Relaxed structures: I4/m Ba2CaWO6(101) on P63/mmc MoSe2(0001)

2 cells of Ba2CaWO6(101) on 6 of MoSe2(0001), with [1-1-1] along [1-100]; the film is strained by −3.2% and −3.3% in the plane and +3.2% along its normal. The learned potential PET-MAD placed the film on the substrate, for up to three pairs of terminations. DFT then relaxed up to 6 Å on each side of the interface, with the rest of the substrate held and the rest of the film rigid, and the same atoms of each slab alone.

The interface (16 Ba, 8 Ca, 24 Mo, 48 O, 48 Se and 8 W atoms), relaxed in r2SCAN+rVV10:
152
Lattice="0 5.733 0 -9.9299 0 0 0 0 60.48" pbc="T T F"
Se -8.27 0.955 7.772
Se -4.96 0.955 7.772
Se -1.65 0.955 7.772
Se -9.925 3.822 7.772
Se -6.615 3.822 7.772
Se -3.305 3.822 7.772
Mo -9.927 1.91 9.427
Mo -6.617 1.91 9.427
Mo -3.307 1.91 9.427
Mo -8.272 4.777 9.427
Mo -4.962 4.777 9.427
Mo -1.652 4.777 9.427
Se -8.273 0.954 11.076
Se -4.963 0.954 11.076
Se -1.653 0.954 11.076
Se -9.928 3.821 11.076
Se -6.617 3.821 11.076
Se -3.308 3.821 11.076
Se -6.62 1.911 14.361
Se -3.31 1.911 14.361
Se 0 1.911 14.361
Se -8.275 4.777 14.361
Se -4.965 4.777 14.361
Se -1.655 4.777 14.361
Mo -8.275 0.956 16.02
Mo -4.965 0.956 16.02
Mo -1.655 0.956 16.02
Mo -6.62 3.822 16.02
Mo -3.31 3.822 16.02
Mo 0 3.822 16.02
Se -6.62 1.911 17.679
Se -3.31 1.911 17.679
Se 0 1.911 17.679
Se -8.275 4.777 17.679
Se -4.965 4.777 17.679
Se -1.655 4.777 17.679
Se -8.275 0.956 20.923
Se -4.965 0.956 20.923
Se -1.655 0.956 20.923
Se -6.62 3.822 20.923
Se -3.31 3.822 20.923
Se 0 3.822 20.923
Mo -6.62 1.911 22.583
Mo -3.31 1.911 22.583
Mo 0 1.911 22.583
Mo -8.275 4.777 22.583
Mo -4.965 4.777 22.583
Mo -1.655 4.777 22.583
Se -8.275 0.956 24.242
Se -4.965 0.956 24.242
Se -1.655 0.956 24.242
Se -6.62 3.822 24.242
Se -3.31 3.822 24.242
Se 0 3.822 24.242
Se -9.913 1.911 27.486
Se -6.631 1.915 27.485
Se -3.303 1.921 27.485
Se -8.269 4.784 27.489
Se -4.967 4.779 27.487
Se -1.643 4.781 27.489
Mo -4.975 0.969 29.13
Mo -1.635 0.968 29.141
Mo -9.91 3.816 29.142
Mo -6.628 3.818 29.148
Mo -3.305 3.831 29.144
Mo -8.271 0.956 29.161
Se -9.921 1.913 30.824
Se -6.621 1.918 30.821
Se -3.308 1.889 30.779
Se -8.268 4.776 30.823
Se -4.991 4.8 30.781
Se -1.616 4.795 30.783
Ca -3.303 3.821 33.12
O -0.162 0.77 34.179
O -5.097 3.66 34.192
O -2.679 5.485 34.234
O -2.299 2.45 34.342
Ba -9.781 3.789 34.303
Ba -5.111 0.926 34.413
O -7.511 2.435 34.431
O -7.361 5.173 34.374
W -1.587 0.929 35.316
W -6.646 3.784 35.356
O -0.922 5.211 36.388
O -0.703 2.184 36.461
O -5.806 2.437 36.519
O -5.684 5.093 36.468
Ba -8.233 0.916 36.597
O -3.116 1.014 36.558
O -8.088 3.871 36.627
Ba -3.304 3.785 36.683
Ca -4.937 0.915 37.888
Ca -9.922 3.781 37.886
O -6.773 0.885 39.179
Ba -1.65 0.913 39.151
Ba -6.615 3.78 39.151
O -1.808 3.751 39.179
O -9.075 2.253 39.283
O -4.141 2.431 39.318
O -4.11 5.12 39.283
O -9.106 5.298 39.318
W -8.262 0.914 40.376
W -3.297 3.781 40.376
O -7.42 2.266 41.434
O -2.455 5.132 41.434
O -2.483 2.443 41.471
O -7.448 5.309 41.471
O -9.749 0.945 41.574
Ba -4.946 0.914 41.602
Ba -9.911 3.781 41.602
O -4.784 3.812 41.574
Ca -1.642 0.913 42.872
Ca -6.607 3.78 42.872
Ba -8.269 0.912 44.142
Ba -3.304 3.778 44.142
O -3.462 0.883 44.17
O -8.427 3.75 44.17
O -5.764 2.252 44.274
O -0.831 2.43 44.309
O -0.799 5.118 44.274
O -5.795 5.296 44.309
W -4.952 0.913 45.367
W -9.917 3.779 45.367
O -4.109 2.264 46.425
O -9.074 5.131 46.425
O -9.102 2.441 46.462
O -4.137 5.308 46.462
O -6.438 0.944 46.565
Ba -1.635 0.913 46.593
Ba -6.6 3.78 46.593
O -1.473 3.81 46.565
Ca -8.258 0.91 47.859
Ca -3.314 3.776 47.854
Ba -4.958 0.905 49.093
O -0.176 0.877 49.095
O -5.112 3.736 49.224
Ba -0.005 3.772 49.167
O -2.511 2.238 49.252
O -7.395 5.139 49.318
O -2.552 5.317 49.273
O -7.438 2.399 49.357
W -1.612 0.905 50.38
W -6.659 3.769 50.445
O -0.783 2.272 51.299
Ba -3.156 3.77 51.304
O -0.828 5.261 51.32
Ba -8.412 0.894 51.446
O -8.121 3.823 51.532
O -5.723 5.115 51.504
O -3.134 0.944 51.606
O -5.786 2.422 51.55
Ca -4.924 0.901 52.684

The strained slab of I4/m Ba2CaWO6(101) alone (16 Ba, 8 Ca, 48 O and 8 W atoms), relaxed in r2SCAN+rVV10:
80
Lattice="0 5.733 0 -9.9299 0 0 0 0 33.6" pbc="T T F"
Ca -3.308 3.81 6.996
O -2.591 5.486 8.011
O -5.06 3.707 8.118
O -0.095 0.818 8.178
O -2.297 2.439 8.192
Ba -9.763 3.784 8.247
O -7.457 2.424 8.35
O -7.358 5.168 8.318
Ba -5.096 0.916 8.382
W -1.59 0.924 9.216
W -6.636 3.782 9.289
O -0.958 5.196 10.291
O -3.169 0.965 10.387
O -0.783 2.19 10.399
O -5.79 2.44 10.449
O -5.706 5.085 10.424
Ba -8.243 0.917 10.51
O -8.109 3.84 10.531
Ba -3.309 3.771 10.601
Ca -4.941 0.911 11.818
Ca 0 3.78 11.808
O -6.776 0.884 13.101
Ba -1.653 0.913 13.072
Ba -6.618 3.78 13.072
O -1.811 3.751 13.101
O -9.078 2.253 13.204
O -4.144 2.431 13.24
O -4.113 5.119 13.204
O -9.109 5.298 13.24
W -8.265 0.914 14.298
W -3.3 3.781 14.298
O -7.423 2.265 15.355
O -2.486 2.442 15.392
O -2.458 5.132 15.355
O -7.45 5.309 15.392
O -9.752 0.945 15.495
Ba -4.949 0.914 15.524
Ba -9.914 3.781 15.524
O -4.787 3.812 15.495
Ca -1.645 0.913 16.793
Ca -6.609 3.78 16.793
Ba -8.272 0.912 18.063
O -3.465 0.883 18.091
O -8.43 3.75 18.091
Ba -3.307 3.778 18.063
O -5.767 2.252 18.195
O -0.833 2.43 18.231
O -0.802 5.118 18.195
O -5.798 5.296 18.231
W -4.955 0.913 19.289
W -9.919 3.779 19.289
O -4.112 2.264 20.346
O -9.077 5.131 20.346
O -9.105 2.441 20.383
O -4.14 5.308 20.383
O -6.441 0.944 20.486
Ba -1.638 0.913 20.515
Ba -6.603 3.78 20.515
O -1.476 3.81 20.486
Ca -8.261 0.91 21.78
Ca -3.317 3.776 21.775
Ba -4.961 0.905 23.014
O -0.179 0.877 23.017
O -5.115 3.736 23.145
Ba -0.008 3.772 23.088
O -2.514 2.238 23.174
O -7.398 5.139 23.239
O -2.555 5.317 23.194
O -7.441 2.399 23.278
W -1.615 0.905 24.301
W -6.662 3.769 24.367
O -0.786 2.271 25.221
Ba -3.159 3.77 25.225
O -0.831 5.261 25.241
Ba -8.415 0.894 25.367
O -5.726 5.115 25.425
O -3.137 0.944 25.527
O -5.789 2.422 25.471
O -8.124 3.823 25.453
Ca -4.927 0.901 26.605
